Relaxed structures: Fm-3m TiC(100) on I4/m Ta4N5(001)

5 cells of TiC(100) on 1 of Ta4N5(001), with [031] along [100]; the film is strained by +0.1% and +0.1% in the plane and +0.1% along its normal. The learned potential PET-MAD placed the film on the substrate, for up to three pairs of terminations. DFT then relaxed up to 6 Å on each side of the interface, with the rest of the substrate held and the rest of the film rigid, and the same atoms of each slab alone.

The interface (30 C, 30 N, 24 Ta and 30 Ti atoms), relaxed in r2SCAN+rVV10:
114
Lattice="6.8486 0 0 0 6.8486 0 0 0 38.4" pbc="T T F"
N 3.422 3.42 7.288
N 4.691 0.669 7.388
N 0.678 2.151 7.39
N 6.179 4.687 7.387
N 2.156 6.17 7.392
Ta 2.643 1.387 7.623
Ta 5.462 2.636 7.624
Ta 1.387 4.203 7.627
Ta 4.207 5.455 7.625
Ta 4.912 0.678 9.592
N 2.786 1.375 9.602
Ta 0.676 1.928 9.59
N 5.468 2.788 9.602
N 1.373 4.057 9.604
Ta 6.168 4.912 9.587
N 4.059 5.471 9.601
Ta 1.932 6.165 9.59
N 6.847 6.844 9.656
N 4.722 0.633 11.74
Ta 2.693 1.48 11.73
N 0.635 2.13 11.74
Ta 5.362 2.692 11.73
Ta 1.485 4.155 11.732
N 6.209 4.72 11.739
Ta 4.15 5.36 11.729
N 2.124 6.216 11.74
N 3.424 3.42 11.756
N 2.795 1.316 13.832
N 5.531 2.794 13.832
N 1.316 4.052 13.832
N 4.052 5.53 13.832
Ta 4.903 0.728 13.936
Ta 0.727 1.942 13.936
Ta 6.118 4.902 13.935
Ta 1.944 6.119 13.936
N 6.848 6.847 13.885
N 4.743 0.622 16.037
Ta 2.7 1.479 15.976
N 0.622 2.104 16.037
Ta 5.367 2.7 15.976
N 3.423 3.422 15.988
Ta 1.481 4.146 15.977
N 6.225 4.743 16.037
Ta 4.146 5.366 15.977
N 2.103 6.224 16.038
N 2.762 1.323 18.144
N 5.523 2.761 18.145
N 1.324 4.085 18.144
N 4.085 5.523 18.144
Ta 4.83 0.749 18.202
Ta 0.749 2.018 18.203
Ta 6.099 4.828 18.202
Ta 2.018 6.098 18.203
N -0.001 6.847 18.216
C 4.793 0.702 20.303
C 0.703 2.054 20.303
C 6.145 4.792 20.303
C 2.055 6.144 20.303
Ti 2.772 1.414 20.364
Ti 5.433 2.771 20.365
C 3.424 3.423 20.38
Ti 1.415 4.075 20.365
Ti 4.076 5.433 20.364
Ti -0.001 6.847 20.393
Ti 4.791 0.682 22.51
C 2.741 1.364 22.479
Ti 0.683 2.056 22.51
C 5.483 2.74 22.479
Ti 3.424 3.423 22.53
C 1.365 4.107 22.479
Ti 6.165 4.79 22.51
C 4.107 5.482 22.479
Ti 2.057 6.164 22.51
C 0 6.848 22.484
C 4.794 0.684 24.646
C 0.684 2.054 24.646
C 3.424 3.423 24.649
C 6.163 4.793 24.646
C 2.054 6.163 24.646
Ti 2.739 1.366 24.656
Ti 5.482 2.738 24.656
Ti 1.366 4.108 24.655
Ti 4.109 5.481 24.656
Ti 0 6.848 24.654
Ti 4.793 0.685 26.806
C 2.74 1.368 26.814
Ti 0.684 2.055 26.806
C 5.479 2.737 26.814
Ti 3.423 3.424 26.806
C 1.37 4.107 26.814
Ti 6.163 4.794 26.806
C 4.11 5.477 26.814
Ti 2.053 6.164 26.806
C 0.001 6.847 26.814
Ti 6.847 0 28.95
Ti 2.738 1.369 28.95
Ti 5.478 2.739 28.95
Ti 1.368 4.109 28.95
Ti 4.108 5.479 28.95
C 4.793 0.683 28.965
C 0.684 2.053 28.965
C 3.423 3.422 28.965
C 6.163 4.792 28.965
C 2.054 6.162 28.965
Ti 4.793 0.683 31.037
Ti 0.684 2.053 31.037
Ti 3.423 3.422 31.037
Ti 6.163 4.792 31.037
Ti 2.054 6.162 31.037
C 2.739 1.369 31.137
C 5.478 2.738 31.137
C 1.369 4.108 31.137
C 4.108 5.478 31.137
C 6.848 6.848 31.137

The strained slab of Fm-3m TiC(100) alone (30 C and 30 Ti atoms), relaxed in r2SCAN+rVV10:
60
Lattice="6.8486 0 0 0 6.8486 0 0 0 24" pbc="T T F"
C 4.798 0.683 6.593
C 0.689 2.053 6.593
C 3.428 3.423 6.593
C 6.168 4.793 6.593
C 2.058 6.162 6.593
Ti 2.743 1.368 6.68
Ti 5.483 2.738 6.68
Ti 1.373 4.108 6.68
Ti 4.113 5.478 6.68
Ti 0.004 6.847 6.68
Ti 4.798 0.684 8.774
C 2.743 1.368 8.756
Ti 0.689 2.053 8.774
C 5.483 2.738 8.756
Ti 3.428 3.423 8.774
C 1.374 4.108 8.756
Ti 6.167 4.793 8.774
C 4.113 5.478 8.756
Ti 2.058 6.162 8.774
C 0.004 6.847 8.756
C 4.798 0.683 10.912
Ti 2.743 1.368 10.924
C 0.689 2.053 10.912
Ti 5.483 2.738 10.924
C 3.428 3.423 10.912
Ti 1.374 4.108 10.924
C 6.168 4.793 10.912
Ti 4.113 5.478 10.924
C 2.058 6.162 10.912
Ti 0.004 6.847 10.924
Ti 4.798 0.684 13.078
C 2.745 1.367 13.085
Ti 0.688 2.054 13.078
C 5.484 2.737 13.085
Ti 3.428 3.424 13.078
C 1.375 4.107 13.085
Ti 6.167 4.794 13.078
C 4.114 5.476 13.085
Ti 2.058 6.163 13.078
C 0.005 6.846 13.085
C 4.798 0.682 15.237
Ti 2.743 1.369 15.221
C 0.689 2.052 15.237
Ti 5.482 2.739 15.221
C 3.428 3.422 15.237
Ti 1.373 4.108 15.221
C 6.167 4.792 15.237
Ti 4.112 5.478 15.221
C 2.058 6.161 15.237
Ti 0.003 6.848 15.221
Ti 4.798 0.682 17.309
Ti 0.688 2.052 17.309
Ti 3.428 3.422 17.309
Ti 6.167 4.792 17.309
Ti 2.058 6.161 17.309
C 2.743 1.368 17.409
C 5.482 2.738 17.409
C 1.373 4.108 17.409
C 4.113 5.477 17.409
C 0.004 6.847 17.409
